Relaxed surfaces of CaIrIn2 (Pnma)

Miller indices refer to the conventional cell with roughly a = 16.0 Å, b = 7.8 Å, c = 5.7 Å. A slab's termination, or an adsorbate's site, needn't be the most stable one. Unless it was free, the lattice is the bulk crystal's, which may come from another functional.

A (101) slab with Ca4 beyond the crystal's formula (Ca20In32Ir16), relaxed in r2SCAN:
68
Lattice="7.8377 0 0 0 16.9664 0 0 0 27.4314" pbc="T T F"
Ca 1.959 4.907 7.843
Ca 1.959 0.749 8.072
Ca 5.878 5.132 8.991
Ir 5.878 8.073 8.972
Ca 5.878 0.85 9.327
Ca 5.878 13.506 9.44
In 4.336 10.28 9.482
In 7.421 10.28 9.482
In 0.464 7.358 9.598
In 3.455 7.358 9.598
In 0.398 3.009 9.874
In 3.521 3.009 9.874
In 0.408 15.627 10.049
In 3.51 15.627 10.049
Ca 1.959 12.456 10.315
Ir 1.959 9.513 10.513
Ir 1.959 5.301 10.584
Ir 1.959 0.84 10.757
Ir 5.878 3.049 11.313
Ir 5.878 11.472 11.442
Ir 5.878 15.626 11.53
Ca 5.878 8.358 11.789
In 4.299 5.191 11.994
In 7.458 5.191 11.994
In 4.326 0.886 12.177
In 7.431 0.886 12.177
In 4.308 13.552 12.376
In 7.449 13.552 12.376
In 0.409 10.522 12.591
In 3.509 10.522 12.591
Ca 1.959 7.488 12.761
Ca 1.959 3.018 12.92
Ca 1.959 15.775 13.172
Ir 1.959 12.666 13.473
Ir 5.878 6.238 13.958
Ca 5.878 3.129 14.259
Ca 5.878 15.887 14.511
Ca 5.878 11.417 14.67
In 4.328 8.383 14.841
In 7.428 8.383 14.841
In 0.389 5.353 15.055
In 3.53 5.353 15.055
In 0.407 1.051 15.254
In 3.512 1.051 15.254
In 0.38 13.713 15.437
In 3.539 13.713 15.437
Ca 1.959 10.547 15.642
Ir 1.959 3.278 15.902
Ir 1.959 7.433 15.989
Ir 1.959 15.855 16.119
Ir 5.878 1.098 16.674
Ir 5.878 13.604 16.847
Ir 5.878 9.391 16.919
Ca 5.878 6.448 17.116
In 4.327 3.277 17.382
In 7.429 3.277 17.382
In 4.317 15.896 17.558
In 7.44 15.896 17.558
In 4.383 11.546 17.833
In 7.374 11.546 17.833
In 0.417 8.624 17.95
In 3.502 8.624 17.95
Ca 1.959 5.399 17.992
Ca 1.959 1.088 18.104
Ca 1.959 13.772 18.441
Ir 1.959 10.832 18.459
Ca 5.878 1.189 19.359
Ca 5.878 13.998 19.588

A (101) slab with Ca10In4 beyond the crystal's formula (Ca24In32Ir14), relaxed in r2SCAN:
70
Lattice="7.8377 0 0 0 16.9664 0 0 0 29.6337" pbc="T T F"
Ca 5.878 6.387 8.628
Ca 1.959 7.43 8.794
Ca 1.959 3.12 8.904
Ca 1.959 15.689 9.194
Ca 5.878 2.942 10.067
Ca 5.878 15.812 10.435
In 4.341 8.46 10.594
In 7.415 8.46 10.594
Ca 5.878 11.498 10.556
In 0.363 5.306 10.688
In 3.556 5.306 10.688
In 0.422 1.012 10.956
In 3.497 1.012 10.956
In 0.408 13.636 11.188
In 3.511 13.636 11.188
Ca 1.959 10.499 11.452
Ir 1.959 3.244 11.712
Ir 1.959 7.419 11.655
Ir 1.959 15.823 11.881
Ir 5.878 1.072 12.386
Ir 5.878 9.506 12.623
Ir 5.878 13.666 12.658
Ca 5.878 6.441 12.915
In 4.322 3.271 13.037
In 7.434 3.271 13.037
In 4.323 15.888 13.29
In 7.434 15.888 13.29
In 4.301 11.587 13.509
In 7.455 11.587 13.509
In 0.414 8.575 13.679
In 3.505 8.575 13.679
Ca 1.959 5.504 13.816
Ca 1.959 1.099 14.005
Ca 1.959 13.797 14.303
Ir 1.959 10.703 14.622
Ir 5.878 4.325 15.012
Ca 5.878 1.232 15.33
Ca 5.878 13.93 15.628
Ca 5.878 9.524 15.818
In 4.333 6.454 15.955
In 7.423 6.454 15.955
In 0.382 3.441 16.125
In 3.536 3.441 16.125
In 0.404 16.107 16.344
In 3.515 16.107 16.344
In 0.404 11.758 16.597
In 3.515 11.758 16.597
Ca 1.959 8.588 16.719
Ir 1.959 1.362 16.976
Ir 1.959 5.523 17.01
Ir 1.959 13.956 17.248
Ir 5.878 16.171 17.753
Ir 5.878 11.784 17.921
Ir 5.878 7.61 17.979
Ca 5.878 4.53 18.182
In 4.327 1.393 18.445
In 7.43 1.393 18.445
In 4.341 14.017 18.678
In 7.416 14.017 18.678
In 4.282 9.722 18.946
In 7.475 9.722 18.946
In 0.423 6.568 19.039
In 3.496 6.568 19.039
Ca 1.959 3.531 19.078
Ca 1.959 16.183 19.199
Ca 1.959 12.087 19.566
Ca 5.878 16.306 20.44
Ca 5.878 11.908 20.73
Ca 5.878 7.599 20.84
Ca 1.959 8.641 21.006
